Relaxed structures: I4/mmm Pt2Si(101) on C2/c Y2SiO5(10-1)

6 cells of Pt2Si(101) on 1 of Y2SiO5(10-1), with [1-3-1] along [010]; the film is strained by +2.9% and −3.5% in the plane and +0.8% along its normal. The learned potential PET-MAD placed the film on the substrate, for up to three pairs of terminations. DFT then relaxed up to 6 Å on each side of the interface, with the rest of the substrate held and the rest of the film rigid, and the same atoms of each slab alone.

The interface (80 O, 48 Pt, 40 Si and 32 Y atoms), relaxed in r2SCAN+rVV10:
200
Lattice="6.704 0 0 0 12.4875 0 0 0 46.08" pbc="T T F"
O 2.984 3.178 6.83
O 0.395 9.418 6.805
O 1.784 0.654 6.967
O 1.585 6.897 6.97
Y 1.71 4.808 7.53
Y 1.655 11.051 7.524
Si 2.59 1.858 7.68
Si 0.768 8.102 7.669
O 6.327 4.35 7.76
O 3.739 10.589 7.761
O 3.911 1.316 8.518
Y 5.967 2.315 8.474
O 6.143 7.563 8.496
Y 4.083 8.552 8.476
O 1.522 2.506 8.795
O 1.824 8.751 8.795
O 6.327 0.091 9.162
O 3.731 6.327 9.162
Y 5.83 5.545 9.566
Y 4.233 11.784 9.57
O 1.383 5.298 9.742
O 1.971 11.54 9.739
O 5.968 3.351 10.356
Si 2.751 5.924 10.403
O 4.085 9.591 10.358
Si 0.605 12.168 10.399
Y 1.646 3.095 10.933
Y 1.706 9.342 10.932
O 3.372 4.613 11.137
O 6.68 10.858 11.129
O 0.918 0.916 11.369
O 2.44 7.162 11.369
O 5.743 5.852 11.887
O 4.314 12.095 11.889
O 3.344 2.121 12.174
O 0.009 8.365 12.174
Y 5.062 3.652 12.365
Y 4.994 9.896 12.365
O 0.649 3.321 12.845
O 2.703 9.565 12.845
Si 3.963 0.807 12.916
Si 6.093 7.051 12.916
Y 0.849 1.166 13.588
Y 2.503 7.409 13.588
O 5.29 1.431 13.66
O 4.766 7.675 13.66
O 2.914 0.32 14.063
O 0.438 6.564 14.063
O 2.914 5.276 14.263
O 0.438 11.52 14.263
O 5.29 4.165 14.665
Y 0.849 4.43 14.737
O 4.766 10.408 14.665
Y 2.503 10.674 14.737
Si 3.963 4.789 15.409
Si 6.093 11.032 15.409
O 0.649 2.274 15.48
O 2.703 8.518 15.48
Y 5.062 1.943 15.96
Y 4.994 8.187 15.96
O 3.344 3.474 16.151
O 0.009 9.718 16.151
O 4.334 6.005 16.402
O 5.722 12.249 16.402
O 0.982 4.715 16.989
O 2.37 10.959 16.989
O 3.361 1.002 17.24
O 6.695 7.246 17.24
Y 1.642 2.533 17.431
Y 1.71 8.777 17.431
O 6.055 2.202 17.911
O 4.001 8.446 17.911
Si 0.611 5.932 17.983
Si 2.741 12.175 17.983
Y 5.855 0.046 18.654
O 1.414 0.312 18.726
Y 4.201 6.29 18.654
O 1.938 6.556 18.726
O 6.266 5.444 19.129
O 3.79 11.688 19.129
O 3.79 4.157 19.329
O 6.266 10.4 19.329
O 1.414 3.046 19.731
O 1.938 9.289 19.731
Y 5.855 3.311 19.804
Y 4.201 9.555 19.804
O 6.055 1.155 20.546
Si 2.741 3.669 20.475
O 4.001 7.399 20.546
Si 0.611 9.913 20.475
Y 1.642 0.824 21.027
Y 1.71 7.068 21.027
O 3.383 2.338 21.185
O 6.68 8.586 21.188
O 2.393 4.874 21.498
O 0.974 11.139 21.458
O 5.798 3.554 22.045
O 4.269 9.803 22.044
O 0.058 6.098 22.309
Y 5.083 1.366 22.448
O 3.262 12.324 22.419
Y 4.97 7.613 22.453
O 0.735 1.191 22.997
Si 6.09 4.793 23.019
O 2.646 7.372 23.071
Si 4.013 11.014 23.065
O 4.712 5.444 23.626
O 5.407 11.683 23.61
Y 1.051 11.513 23.733
Y 2.424 5.256 23.798
O 0.316 4.399 24.315
O 0.55 9.424 24.257
O 2.858 3.138 24.427
O 3.12 10.578 24.366
O 5.277 1.886 24.631
O 4.844 8.103 24.668
Y 0.849 2.149 24.966
Y 2.519 8.37 25.084
Si 6.206 8.754 25.275
Si 4.026 2.598 25.41
O 0.464 0.1 25.533
O 3.046 6.262 25.723
Y 5.208 5.911 25.848
O 0.335 7.469 25.82
Y 5.089 12.205 25.834
O 3.378 1.273 26.125
O 4.659 3.808 26.258
O 5.641 9.95 26.263
Si 5.082 9.764 27.903
Pt 2.547 5.628 27.994
Pt 5.93 3.449 28.082
Pt 2.46 1.413 28.158
Pt 2.749 9.686 28.212
Pt 5.87 7.567 28.362
Pt 5.908 11.916 28.589
Si 1.472 3.555 28.666
Si 1.536 11.714 28.671
Si 1.508 7.669 28.812
Si 4.741 1.493 28.948
Si 4.733 5.543 28.96
Pt 3.628 3.54 29.712
Pt 0.359 5.513 29.7
Pt 0.327 9.703 29.657
Pt 0.353 1.564 29.784
Pt 3.67 7.658 29.791
Pt 3.6 11.852 29.791
Pt 1.365 7.705 31.314
Pt 4.728 9.812 31.324
Pt 1.325 11.87 31.289
Pt 4.735 1.496 31.369
Pt 1.398 3.578 31.373
Pt 4.751 5.63 31.378
Si 0.256 9.82 32.117
Si 0.28 1.493 32.176
Si 3.628 3.578 32.175
Si 0.289 5.662 32.153
Si 3.616 7.778 32.172
Si 3.591 11.894 32.167
Pt 2.516 1.524 32.988
Pt 5.868 3.605 32.988
Pt 2.516 5.687 32.988
Pt 5.868 7.768 32.988
Pt 2.516 9.849 32.988
Pt 5.868 11.93 32.988
Pt 0.307 1.629 34.63
Pt 3.66 3.71 34.63
Pt 0.307 5.792 34.63
Pt 3.66 7.873 34.63
Pt 0.307 9.954 34.63
Pt 3.66 12.035 34.63
Si 2.561 1.639 35.444
Si 5.913 3.721 35.444
Si 2.561 5.802 35.444
Si 5.913 7.883 35.444
Si 2.561 9.965 35.444
Si 5.913 12.046 35.444
Pt 4.812 1.661 36.286
Pt 1.46 3.742 36.286
Pt 4.812 5.824 36.286
Pt 1.46 7.905 36.286
Pt 4.812 9.986 36.286
Pt 1.46 12.067 36.286
Pt 2.515 1.674 37.857
Pt 5.867 3.755 37.857
Pt 2.515 5.836 37.857
Pt 5.867 7.917 37.857
Pt 2.515 9.999 37.857
Pt 5.867 12.08 37.857
Si 4.71 1.671 38.835
Si 1.358 3.752 38.835
Si 4.71 5.834 38.835
Si 1.358 7.915 38.835
Si 4.71 9.996 38.835
Si 1.358 12.078 38.835
Pt 0.268 1.672 39.325
Pt 3.62 3.753 39.325
Pt 0.268 5.835 39.325
Pt 3.62 7.916 39.325
Pt 0.268 9.997 39.325
Pt 3.62 12.078 39.325

The strained slab of I4/mmm Pt2Si(101) alone (48 Pt and 24 Si atoms), relaxed in r2SCAN+rVV10:
72
Lattice="6.704 0 0 0 12.4875 0 0 0 25.6" pbc="T T F"
Pt 2.604 1.394 7.272
Pt 5.956 3.475 7.272
Pt 2.604 5.557 7.272
Pt 5.956 7.638 7.273
Pt 2.604 9.719 7.272
Pt 5.956 11.8 7.272
Si 4.863 1.4 7.804
Si 1.511 3.481 7.804
Si 4.863 5.562 7.804
Si 1.511 7.644 7.804
Si 4.863 9.725 7.804
Si 1.511 11.806 7.804
Pt 0.362 1.404 8.731
Pt 3.714 3.485 8.731
Pt 0.362 5.567 8.731
Pt 3.714 7.648 8.731
Pt 0.362 9.729 8.731
Pt 3.714 11.81 8.731
Pt 4.774 1.444 10.324
Pt 1.422 3.525 10.324
Pt 4.774 5.606 10.324
Pt 1.422 7.687 10.324
Pt 4.774 9.769 10.324
Pt 1.422 11.85 10.324
Si 0.314 1.47 11.158
Si 3.666 3.551 11.158
Si 0.314 5.632 11.158
Si 3.666 7.713 11.158
Si 0.314 9.795 11.158
Si 3.666 11.876 11.158
Pt 2.566 1.494 11.979
Pt 5.918 3.575 11.979
Pt 2.566 5.657 11.979
Pt 5.918 7.738 11.979
Pt 2.566 9.819 11.979
Pt 5.918 11.9 11.979
Pt 0.357 1.599 13.622
Pt 3.709 3.68 13.622
Pt 0.357 5.761 13.622
Pt 3.709 7.843 13.622
Pt 0.357 9.924 13.622
Pt 3.709 12.005 13.622
Si 2.61 1.609 14.435
Si 5.962 3.691 14.435
Si 2.61 5.772 14.435
Si 5.962 7.853 14.435
Si 2.61 9.934 14.435
Si 5.962 12.016 14.435
Pt 4.862 1.631 15.277
Pt 1.51 3.712 15.277
Pt 4.862 5.793 15.277
Pt 1.51 7.875 15.277
Pt 4.862 9.956 15.277
Pt 1.51 12.037 15.277
Pt 2.564 1.644 16.849
Pt 5.917 3.725 16.849
Pt 2.564 5.806 16.849
Pt 5.917 7.887 16.849
Pt 2.564 9.969 16.849
Pt 5.917 12.05 16.849
Si 4.759 1.641 17.826
Si 1.407 3.722 17.826
Si 4.759 5.804 17.826
Si 1.407 7.885 17.826
Si 4.759 9.966 17.826
Si 1.407 12.047 17.826
Pt 0.317 1.642 18.316
Pt 3.669 3.723 18.316
Pt 0.317 5.805 18.316
Pt 3.669 7.886 18.316
Pt 0.317 9.967 18.316
Pt 3.669 12.048 18.316

The interface (80 O, 48 Pt, 40 Si and 32 Y atoms), relaxed in r2SCAN+rVV10:
200
Lattice="6.704 0 0 0 12.4875 0 0 0 46.08" pbc="T T F"
O 3.948 6.205 6.569
O 6.107 12.444 6.572
O 1.373 5.324 7.008
O 1.976 11.562 7.006
Y 5.903 5.537 7.156
Y 4.15 11.778 7.152
Si 2.784 5.902 7.637
Si 0.568 12.144 7.639
O 6 3.556 7.762
O 4.055 9.799 7.763
Y 1.461 3.179 8.27
Y 1.892 9.421 8.27
O 0.897 0.965 8.577
O 3.217 4.616 8.578
O 2.464 7.208 8.58
O 0.14 10.86 8.584
O 5.678 5.846 9.295
O 4.377 12.091 9.291
O 3.307 2.072 9.411
O 0.044 8.314 9.412
Y 4.96 3.655 9.69
Y 5.098 9.901 9.69
Si 3.933 0.823 10.242
O 0.611 3.321 10.2
Si 6.122 7.066 10.246
O 2.741 9.565 10.201
Y 0.798 1.146 10.867
Y 2.554 7.391 10.869
O 5.234 1.468 11.002
O 4.821 7.712 11.004
O 2.868 0.327 11.361
O 0.482 6.572 11.367
O 2.921 5.271 11.603
O 0.429 11.515 11.602
O 5.29 4.165 12.006
O 4.766 10.408 12.006
Y 0.849 4.43 12.078
Y 2.503 10.674 12.078
Si 3.963 4.789 12.75
Si 6.093 11.032 12.75
O 0.649 2.274 12.821
O 2.703 8.518 12.821
Y 5.062 1.943 13.301
Y 4.994 8.187 13.301
O 3.344 3.474 13.492
O 0.009 9.718 13.492
O 4.334 6.005 13.743
O 5.722 12.249 13.743
O 0.982 4.715 14.33
O 2.37 10.959 14.33
O 3.361 1.002 14.581
O 6.695 7.246 14.581
Y 1.642 2.533 14.772
Y 1.71 8.777 14.772
O 6.055 2.202 15.252
Si 0.611 5.932 15.323
O 4.001 8.446 15.252
Si 2.741 12.175 15.323
Y 5.855 0.046 15.995
Y 4.201 6.29 15.995
O 1.414 0.312 16.067
O 1.938 6.556 16.067
O 6.266 5.444 16.47
O 3.79 11.688 16.47
O 3.79 4.157 16.67
O 6.266 10.4 16.67
O 1.414 3.046 17.072
Y 5.855 3.311 17.145
O 1.938 9.289 17.072
Y 4.201 9.555 17.145
Si 2.741 3.669 17.816
Si 0.611 9.913 17.816
O 6.055 1.155 17.887
O 4.001 7.399 17.887
Y 1.642 0.824 18.367
Y 1.71 7.068 18.367
O 3.361 2.355 18.558
O 6.695 8.599 18.558
O 2.37 4.886 18.809
O 0.982 11.13 18.809
O 5.722 3.596 19.396
O 4.334 9.84 19.396
O 0.009 6.127 19.647
O 3.344 12.37 19.647
Y 5.062 1.414 19.838
Y 4.994 7.658 19.838
O 0.649 1.083 20.318
O 2.703 7.327 20.318
Si 6.093 4.812 20.39
Si 3.963 11.056 20.39
Y 2.521 5.162 21.061
Y 0.832 11.403 21.058
O 4.779 5.434 21.151
O 5.276 11.681 21.15
O 0.458 4.316 21.506
O 2.89 10.553 21.498
O 2.898 3.057 21.835
O 0.455 9.272 21.776
O 5.245 1.911 22.163
Y 0.823 2.205 22.203
O 4.809 8.144 22.155
Y 2.53 8.447 22.202
O 0.657 0.036 22.943
O 2.716 6.276 22.95
Si 6.1 8.815 22.921
Si 3.971 2.586 22.963
Y 5.035 6.007 23.476
Y 5.042 12.262 23.477
O 3.369 1.349 23.83
O 0.005 7.587 23.798
O 4.423 3.81 23.911
O 5.68 10.057 23.858
O 0.804 2.388 24.437
O 2.524 8.641 24.437
O 0.093 5.042 24.521
O 3.27 11.272 24.456
Y 1.526 0.237 24.887
Y 1.859 6.48 24.893
Si 0.617 3.724 25.315
Si 2.782 9.975 25.302
O 4.027 6.136 25.439
O 6.066 12.338 25.434
O 2.038 4.268 25.871
O 1.406 10.548 25.942
Y 5.969 10.329 26.036
Y 4.173 4.149 26.102
O 6.265 3.397 26.525
O 3.876 9.631 26.467
Pt 3.409 10.664 28.311
Pt 6.674 0.171 28.425
Pt 0.026 4.47 28.35
Pt 3.329 6.439 28.439
Pt 3.372 2.26 28.527
Pt 0.028 8.52 28.545
Si 2.235 0.175 29
Si 2.26 4.334 29.014
Si 5.599 6.45 29.015
Si 2.294 8.549 29.027
Si 5.612 2.257 29.056
Si 5.61 10.584 29.143
Pt 1.09 2.26 29.923
Pt 4.488 4.361 29.932
Pt 1.187 10.609 29.94
Pt 4.444 0.128 29.977
Pt 1.112 6.37 29.971
Pt 4.464 8.494 29.962
Pt 5.525 2.196 31.54
Pt 2.2 4.257 31.547
Pt 2.176 8.429 31.538
Pt 2.186 0.134 31.564
Pt 5.545 6.353 31.563
Pt 5.569 10.504 31.579
Si 4.438 0.082 32.391
Si 1.074 2.167 32.37
Si 4.441 4.246 32.373
Si 1.091 6.318 32.384
Si 4.425 8.397 32.388
Si 1.106 10.494 32.381
Pt 6.689 0.051 33.207
Pt 3.337 2.132 33.207
Pt 6.689 4.214 33.207
Pt 3.337 6.295 33.207
Pt 6.689 8.376 33.207
Pt 3.337 10.457 33.207
Pt 1.128 2.027 34.85
Pt 4.48 4.109 34.85
Pt 1.128 6.19 34.85
Pt 4.48 8.271 34.85
Pt 1.128 10.352 34.85
Pt 4.48 12.434 34.85
Si 3.381 2.017 35.663
Si 0.029 4.098 35.663
Si 3.381 6.179 35.663
Si 0.029 8.261 35.663
Si 3.381 10.342 35.663
Si 0.029 12.423 35.663
Pt 5.633 1.995 36.505
Pt 2.281 4.077 36.505
Pt 5.633 6.158 36.505
Pt 2.281 8.239 36.505
Pt 5.633 10.32 36.505
Pt 2.281 12.402 36.505
Pt 3.335 1.983 38.077
Pt 6.687 4.064 38.077
Pt 3.335 6.145 38.077
Pt 6.687 8.226 38.077
Pt 3.335 10.308 38.077
Pt 6.687 12.389 38.077
Si 5.53 1.985 39.054
Si 2.178 4.067 39.054
Si 5.53 6.148 39.054
Si 2.178 8.229 39.054
Si 5.53 10.31 39.054
Si 2.178 12.392 39.054
Pt 1.088 1.984 39.544
Pt 4.44 4.066 39.544
Pt 1.088 6.147 39.544
Pt 4.44 8.228 39.544
Pt 1.088 10.309 39.544
Pt 4.44 12.391 39.544
